Relaxed structures: WTlOBr4

In WTlOBr4, a fraction x of the Br atoms was replaced by I. Every composition used one cell of 7 atoms with 4 of these sites, and the atoms and the lattice relaxed.

WTlOBr4 (C2/m), relaxed in vdW-DF3-opt2 (Quantum ESPRESSO):
{"group": "C2/m", "cell": {"a": 12.924, "b": 3.811, "c": 7.778, "beta": 108.25}, "sites": [["Br", "4i", 0.142, 0.5, 0.3398], ["Br", "4i", 0.148, 0.5, 0.8048], ["O", "2c", 0, 0, 0.5], ["Tl", "2a", 0, 0, 0], ["W", "2d", 0, 0.5, 0.5]]}

WTlOBr4 (C2/m), relaxed in LDA (SIESTA):
{"group": "C2/m", "cell": {"a": 12.25, "b": 3.76, "c": 7.502, "beta": 108.55}, "sites": [["Br", "4i", 0.148, 0.5, 0.3379], ["Br", "4i", 0.1533, 0.5, 0.8135], ["O", "2c", 0, 0, 0.5], ["Tl", "2a", 0, 0, 0], ["W", "2d", 0, 0.5, 0.5]]}

WTlOIBr3 (Cm), relaxed in rVV10 (our DFT code):
{"group": "Cm", "cell": {"a": 13.294, "b": 3.833, "c": 8.077, "beta": 108.82}, "sites": [["Br", "2a", 0.1387, 0.5, 0.348], ["Br", "2a", 0.149, 0.5, 0.7992], ["Br", "2a", 0.3624, 0, 0.6652], ["I", "2a", 0.341, 0, 0.1823], ["O", "2a", 0.4987, 0.5, 0.5033], ["Tl", "2a", 0.0115, 0, 0.9991], ["W", "2a", 0.4987, 0, 0.5029]]}

WTlOI2Br2 (C2/m), relaxed in rVV10 (our DFT code):
{"group": "C2/m", "cell": {"a": 13.597, "b": 3.84, "c": 8.243, "beta": 107.9}, "sites": [["Br", "4i", 0.1334, 0.5, 0.3379], ["I", "4i", 0.1572, 0.5, 0.8067], ["O", "2c", 0, 0, 0.5], ["Tl", "2a", 0, 0, 0], ["W", "2d", 0, 0.5, 0.5]]}

WTlOI2Br2 (C2/m), relaxed in vdW-DF3-opt2 (Quantum ESPRESSO):
{"group": "C2/m", "cell": {"a": 13.544, "b": 3.82, "c": 8.133, "beta": 107.75}, "sites": [["Br", "4i", 0.1324, 0.5, 0.3374], ["I", "4i", 0.1555, 0.5, 0.8065], ["O", "2c", 0, 0, 0.5], ["Tl", "2a", 0, 0, 0], ["W", "2d", 0, 0.5, 0.5]]}

WTlOI2Br2 (C2/m), relaxed in LDA (SIESTA):
{"group": "C2/m", "cell": {"a": 12.888, "b": 3.763, "c": 7.888, "beta": 107.56}, "sites": [["Br", "4i", 0.1375, 0.5, 0.3354], ["I", "4i", 0.16, 0.5, 0.8127], ["O", "2c", 0, 0, 0.5], ["Tl", "2a", 0, 0, 0], ["W", "2d", 0, 0.5, 0.5]]}

WTlOI3Br (Cm), relaxed in rVV10 (our DFT code):
{"group": "Cm", "cell": {"a": 14.004, "b": 3.847, "c": 8.356, "beta": 108.44}, "sites": [["Br", "2a", 0.1329, 0.5, 0.3413], ["I", "2a", 0.1515, 0.5, 0.805], ["I", "2a", 0.348, 0, 0.1877], ["I", "2a", 0.3584, 0, 0.6606], ["O", "2a", 0.0004, 0, 0.4957], ["Tl", "2a", 0.0092, 0, 0.0133], ["W", "2a", 0.4997, 0, 0.4964]]}

WTlOI4 (C2/m), relaxed in rVV10 (our DFT code):
{"group": "C2/m", "cell": {"a": 14.3, "b": 3.86, "c": 8.431, "beta": 107.72}, "sites": [["I", "4i", 0.1409, 0.5, 0.3366], ["I", "4i", 0.147, 0.5, 0.8056], ["O", "2c", 0, 0, 0.5], ["Tl", "2a", 0, 0, 0], ["W", "2d", 0, 0.5, 0.5]]}

WTlOI4 (C2/m), relaxed in vdW-DF3-opt2 (Quantum ESPRESSO):
{"group": "C2/m", "cell": {"a": 14.21, "b": 3.837, "c": 8.326, "beta": 107.56}, "sites": [["I", "4i", 0.1401, 0.5, 0.3364], ["I", "4i", 0.1455, 0.5, 0.805], ["O", "2c", 0, 0, 0.5], ["Tl", "2a", 0, 0, 0], ["W", "2d", 0, 0.5, 0.5]]}
